Relaxed surfaces of BiTiNbO6 (Pna21)

Miller indices refer to the conventional cell with roughly a = 11.0 Å, b = 5.4 Å, c = 7.5 Å. A slab's termination, or an adsorbate's site, needn't be the most stable one. Unless it was free, the lattice is the bulk crystal's, which may come from another functional.

A (001) slab (8 Bi, 8 Nb, 48 O and 8 Ti atoms), relaxed in r2SCAN with the first 28 atoms held:
72
Lattice="5.3312 0 0 0 11.073 0 0 0 28.4039" pbc="T T F"
O 0.689 3.149 12.605
O 1.977 8.685 12.605
O 1.247 0.294 12.776
O 1.419 5.831 12.776
Ti 5.158 1.547 12.977
Ti 2.839 7.084 12.977
Nb 2.468 3.892 13.071
Nb 0.197 9.428 13.071
O 3.894 5.244 13.32
O 4.103 10.781 13.32
O 3.377 2.331 13.5
O 4.619 7.867 13.5
Bi 2.365 0.434 14.904
O 0.285 1.585 14.917
O 1.801 4.204 14.936
Bi 0.3 5.971 14.904
O 2.38 7.122 14.917
O 0.865 9.741 14.936
O 3.354 2.388 16.362
O 4.642 7.924 16.362
O 3.913 5.242 16.533
O 4.084 10.779 16.533
Ti 2.492 3.989 16.734
Ti 0.174 9.525 16.734
Nb 5.134 1.645 16.828
Nb 2.863 7.181 16.828
O 1.229 0.292 17.077
O 1.437 5.829 17.077
Bi 2.188 0.455 7.529
O 0.37 1.612 7.495
O 1.76 4.278 7.456
Bi 0.478 5.991 7.529
O 2.296 7.149 7.495
O 0.905 9.814 7.456
O 3.31 2.399 8.791
O 4.687 7.936 8.791
O 3.905 5.288 9.032
O 4.092 10.825 9.032
Ti 2.4 4.037 9.092
Ti 0.266 9.573 9.092
Nb 5.061 1.722 9.248
Nb 2.936 7.259 9.248
O 1.321 0.333 9.531
O 1.344 5.869 9.531
O 0.665 3.259 9.764
O 2 8.795 9.764
Bi 4.973 5.087 11.104
Bi 3.024 10.624 11.104
O 4.53 1.327 11.2
O 2.934 3.959 11.205
O 3.467 6.864 11.2
O 5.062 9.496 11.205
O 0.69 3.19 17.29
O 1.975 8.727 17.29
Bi 5.197 5.33 18.597
Bi 2.8 10.867 18.597
O 2.859 3.877 18.669
O 5.138 9.414 18.669
O 4.469 1.275 18.757
O 3.528 6.812 18.757
O 1.738 1.428 19.632
O 0.927 6.965 19.632
Ti 0.019 1.424 20.424
Nb 2.509 3.344 20.444
Ti 2.647 6.961 20.424
Nb 0.157 8.88 20.444
O 0.774 3.164 21.045
O 2.77 5.23 21.005
O 1.891 8.7 21.045
O 5.226 10.767 21.005
O 3.779 2.272 21.218
O 4.218 7.809 21.218

A (001) slab (16 Bi, 16 Nb, 96 O and 16 Ti atoms), relaxed in r2SCAN with the first 60 atoms held:
144
Lattice="10.6624 0 0 0 11.073 0 0 0 29.8407" pbc="T T F"
O 0.689 3.149 12.605
O 6.02 3.149 12.605
O 1.977 8.685 12.605
O 7.308 8.685 12.605
O 1.247 0.294 12.776
O 6.578 0.294 12.776
O 1.419 5.831 12.776
O 6.75 5.831 12.776
Ti 5.158 1.547 12.977
Ti 10.489 1.547 12.977
Ti 2.839 7.084 12.977
Ti 8.17 7.084 12.977
Nb 2.468 3.892 13.071
Nb 7.799 3.892 13.071
Nb 0.197 9.428 13.071
Nb 5.529 9.428 13.071
O 3.894 5.244 13.32
O 9.225 5.244 13.32
O 4.103 10.781 13.32
O 9.434 10.781 13.32
O 3.377 2.331 13.5
O 8.709 2.331 13.5
O 4.619 7.867 13.5
O 9.951 7.867 13.5
Bi 2.365 0.434 14.904
Bi 7.697 0.434 14.904
O 0.285 1.585 14.917
O 5.616 1.585 14.917
O 1.801 4.204 14.936
O 7.132 4.204 14.936
Bi 0.3 5.971 14.904
Bi 5.631 5.971 14.904
O 2.38 7.122 14.917
O 7.712 7.122 14.917
O 0.865 9.741 14.936
O 6.196 9.741 14.936
O 3.354 2.388 16.362
O 8.686 2.388 16.362
O 4.642 7.924 16.362
O 9.974 7.924 16.362
O 3.913 5.242 16.533
O 9.244 5.242 16.533
O 4.084 10.779 16.533
O 9.415 10.779 16.533
Ti 2.492 3.989 16.734
Ti 7.823 3.989 16.734
Ti 0.174 9.525 16.734
Ti 5.505 9.525 16.734
Nb 5.134 1.645 16.828
Nb 10.465 1.645 16.828
Nb 2.863 7.181 16.828
Nb 8.194 7.181 16.828
O 1.229 0.292 17.077
O 6.56 0.292 17.077
O 1.437 5.829 17.077
O 6.768 5.829 17.077
O 0.712 3.206 17.257
O 6.043 3.206 17.257
O 1.954 8.742 17.257
O 7.285 8.742 17.257
O 0.442 1.617 7.421
O 1.753 4.253 7.382
O 2.223 7.153 7.421
O 0.913 9.789 7.382
Bi 2.232 0.402 7.467
Bi 0.433 5.938 7.467
O 3.46 2.376 8.593
O 8.751 2.643 8.643
O 9.868 7.912 8.593
O 4.577 8.18 8.643
O 9.204 5.327 8.835
O 4.124 10.864 8.835
Ti 2.444 3.947 8.97
O 3.784 5.334 9.024
Ti 0.222 9.483 8.97
O 9.544 10.87 9.024
Nb 10.299 1.686 9.067
Nb 3.029 7.223 9.067
O 6.107 3.123 9.337
O 7.221 8.659 9.337
O 6.471 0.261 9.381
Nb 5.048 1.557 9.441
Ti 7.775 4.067 9.385
O 6.857 5.797 9.381
Nb 8.28 7.094 9.441
Ti 5.553 9.603 9.385
O 1.396 0.307 9.47
O 1.27 5.844 9.47
O 0.725 3.193 9.728
O 1.94 8.73 9.728
O 4.441 1.411 11.147
O 8.255 3.93 11.1
Bi 0 4.93 11.069
Bi 4.822 5.162 11.079
O 8.887 6.947 11.147
O 5.073 9.466 11.1
Bi 2.665 10.466 11.069
Bi 8.506 10.698 11.079
O 9.821 1.368 11.158
O 2.9 3.989 11.152
O 3.507 6.904 11.158
O 10.428 9.525 11.152
O 4.494 1.382 18.672
O 9.811 1.371 18.72
O 2.926 3.873 18.679
O 8.233 4.009 18.67
O 3.517 6.908 18.72
O 8.834 6.918 18.672
O 10.402 9.409 18.679
O 5.095 9.546 18.67
Bi 5.319 4.981 18.76
Bi 10.136 5.176 18.768
Bi 8.009 10.517 18.76
Bi 3.192 10.712 18.768
O 6.062 3.214 20.084
O 7.266 8.751 20.084
O 6.73 0.329 20.354
Ti 10.393 1.438 20.399
Nb 2.424 3.949 20.43
O 6.598 5.865 20.354
Ti 2.935 6.975 20.399
Nb 0.242 9.485 20.43
O 1.136 0.211 20.462
O 0.75 3.043 20.522
O 1.53 5.748 20.462
O 1.915 8.579 20.522
Ti 5.063 1.671 20.773
Nb 7.793 3.899 20.825
O 9.097 5.338 20.81
Ti 8.265 7.207 20.773
Nb 5.535 9.435 20.825
O 4.231 10.874 20.81
O 3.887 5.309 20.974
O 9.441 10.846 20.974
O 8.803 2.34 21.228
O 3.49 2.603 21.188
O 4.525 7.877 21.228
O 9.838 8.139 21.188
Bi 7.584 0.459 22.359
O 5.824 1.666 22.362
Bi 5.744 5.995 22.359
O 7.504 7.202 22.362
O 7.083 4.283 22.469
O 6.245 9.819 22.469
